Relaxed structures: Mn5B6

In Mn5B6, the spins of the Mn atoms were started parallel, alternating in sign from one plane of Mn to the next, or absent. The atoms, the lattice and the sizes of the moments relaxed in each state.

Mn5B6 (Cmmm), spins ferromagnetic, relaxed in PBEsol:
{"group": "Cmmm", "cell": {"a": 2.934, "b": 20.112, "c": 2.921}, "sites": [["B", "4i", 0, 0.276, 0], ["B", "4j", 0, 0.0903, 0.5], ["B", "4j", 0, 0.4577, 0.5], ["Mn", "2a", 0, 0, 0], ["Mn", "4i", 0, 0.3838, 0], ["Mn", "4j", 0, 0.1971, 0.5]]}

Mn5B6 (Cmmm), spins ferromagnetic, relaxed in HSE06 (doubtful):
{"group": "Cmmm", "cell": {"a": 2.959, "b": 20.855, "c": 3.118}, "sites": [["B", "4i", 0, 0.2743, 0], ["B", "4j", 0, 0.0869, 0.5], ["B", "4j", 0, 0.459, 0.5], ["Mn", "2a", 0, 0, 0], ["Mn", "4i", 0, 0.3837, 0], ["Mn", "4j", 0, 0.1954, 0.5]]}

Mn5B6 (Cmmm), no spin, relaxed in r2SCAN:
{"group": "Cmmm", "cell": {"a": 2.942, "b": 20.432, "c": 2.81}, "sites": [["B", "4i", 0, 0.2759, 0], ["B", "4j", 0, 0.0903, 0.5], ["B", "4j", 0, 0.4582, 0.5], ["Mn", "2a", 0, 0, 0], ["Mn", "4i", 0, 0.3864, 0], ["Mn", "4j", 0, 0.1977, 0.5]]}

Mn5B6 (Cmmm), no spin, relaxed in PBEsol:
{"group": "Cmmm", "cell": {"a": 2.932, "b": 20.368, "c": 2.808}, "sites": [["B", "4i", 0, 0.276, 0], ["B", "4j", 0, 0.0903, 0.5], ["B", "4j", 0, 0.458, 0.5], ["Mn", "2a", 0, 0, 0], ["Mn", "4i", 0, 0.3854, 0], ["Mn", "4j", 0, 0.1976, 0.5]]}

Mn5B6 (Cmmm), no spin, relaxed in HSE06:
{"group": "Cmmm", "cell": {"a": 2.98, "b": 20.312, "c": 2.756}, "sites": [["B", "4i", 0, 0.2759, 0], ["B", "4j", 0, 0.0914, 0.5], ["B", "4j", 0, 0.4583, 0.5], ["Mn", "2a", 0, 0, 0], ["Mn", "4i", 0, 0.3874, 0], ["Mn", "4j", 0, 0.1975, 0.5]]}
